Relaxed structures: I4/mmm Pt2Si(112) on Fm-3m CoSi2(111)

6 cells of Pt2Si(112) on 11 of CoSi2(111), with [20-1] along [2-31]; the film is strained by +0.9% and −2.3% in the plane and +0.7% along its normal. The learned potential PET-MAD placed the film on the substrate, for up to three pairs of terminations. DFT then relaxed up to 6 Å on each side of the interface, with the rest of the substrate held and the rest of the film rigid, and the same atoms of each slab alone.

The strained slab of I4/mmm Pt2Si(112) alone (72 Pt and 36 Si atoms), relaxed in r2SCAN+rVV10:
108
Lattice="-1.8766 9.7513 0 -13.1365 -3.2504 0 0 0 24" pbc="T T F"
Si -10.68 -0.919 6.899
Si -4.112 0.706 6.899
Si -9.117 2.873 6.899
Si -2.548 4.498 6.899
Si -14.121 5.04 6.899
Si -7.553 6.666 6.899
Pt -12.687 -2.288 7.017
Pt -6.119 -0.662 7.017
Pt -8.674 0.455 7.019
Pt -11.123 1.505 7.017
Pt -2.105 2.08 7.019
Pt -13.678 2.622 7.019
Pt -4.555 3.13 7.017
Pt -7.11 4.247 7.019
Pt -9.559 5.297 7.017
Pt -12.114 6.414 7.019
Pt -2.991 6.922 7.017
Pt -5.546 8.039 7.019
Si -7.386 -0.086 8.938
Si -0.818 1.539 8.938
Si -12.391 2.081 8.938
Si -5.822 3.706 8.938
Si -10.827 5.873 8.938
Si -4.258 7.498 8.938
Pt -9.416 -1.446 8.984
Pt -11.925 -0.353 8.985
Pt -2.847 0.18 8.984
Pt -5.357 1.272 8.984
Pt -7.852 2.347 8.984
Pt -10.362 3.439 8.985
Pt -1.284 3.972 8.984
Pt -12.856 4.514 8.983
Pt -3.793 5.064 8.984
Pt -6.288 6.139 8.984
Pt -8.798 7.231 8.985
Pt -2.229 8.856 8.984
Pt -12.69 -2.222 10.991
Si -10.657 -0.867 10.975
Pt -6.122 -0.597 10.991
Pt -8.621 0.487 10.991
Si -4.088 0.758 10.975
Pt -11.126 1.57 10.991
Pt -2.053 2.112 10.991
Pt -13.626 2.654 10.991
Si -9.093 2.925 10.975
Pt -4.558 3.195 10.991
Pt -7.057 4.279 10.991
Si -2.525 4.55 10.975
Si -14.097 5.092 10.975
Pt -9.562 5.362 10.991
Pt -12.062 6.446 10.991
Si -7.529 6.717 10.975
Pt -2.994 6.987 10.991
Pt -5.493 8.071 10.991
Pt -9.389 -1.381 13.01
Pt -11.888 -0.284 13.015
Si -7.356 -0.022 13.02
Pt -2.821 0.244 13.01
Pt -5.32 1.341 13.015
Si -0.787 1.603 13.02
Si -12.36 2.145 13.02
Pt -7.825 2.411 13.01
Pt -10.324 3.508 13.015
Si -5.792 3.77 13.02
Pt -1.257 4.037 13.01
Pt -12.83 4.578 13.01
Pt -3.756 5.133 13.015
Si -10.796 5.937 13.02
Pt -6.262 6.204 13.01
Pt -8.76 7.3 13.015
Si -4.228 7.562 13.02
Pt -2.192 8.925 13.015
Pt -12.639 -2.128 15.023
Pt -6.071 -0.503 15.023
Pt -8.578 0.597 15.027
Pt -11.075 1.664 15.023
Pt -2.009 2.222 15.027
Pt -13.582 2.764 15.027
Pt -4.507 3.289 15.023
Pt -7.014 4.389 15.027
Pt -9.512 5.456 15.023
Pt -12.018 6.556 15.027
Pt -2.943 7.081 15.023
Pt -5.45 8.181 15.027
Si -10.61 -0.772 15.073
Si -4.042 0.853 15.073
Si -9.046 3.02 15.073
Si -2.478 4.646 15.073
Si -14.051 5.187 15.073
Si -7.483 6.812 15.073
Pt -9.324 -1.29 16.995
Pt -11.864 -0.18 16.992
Pt -2.755 0.335 16.995
Pt -5.296 1.445 16.992
Pt -7.76 2.502 16.995
Pt -10.3 3.612 16.992
Pt -1.192 4.128 16.995
Pt -12.764 4.669 16.995
Pt -3.732 5.237 16.992
Pt -6.196 6.294 16.995
Pt -8.736 7.404 16.992
Pt -2.168 9.03 16.992
Si -7.31 0.074 17.104
Si -0.742 1.699 17.104
Si -12.314 2.241 17.104
Si -5.746 3.866 17.104
Si -10.751 6.033 17.104
Si -4.182 7.658 17.104
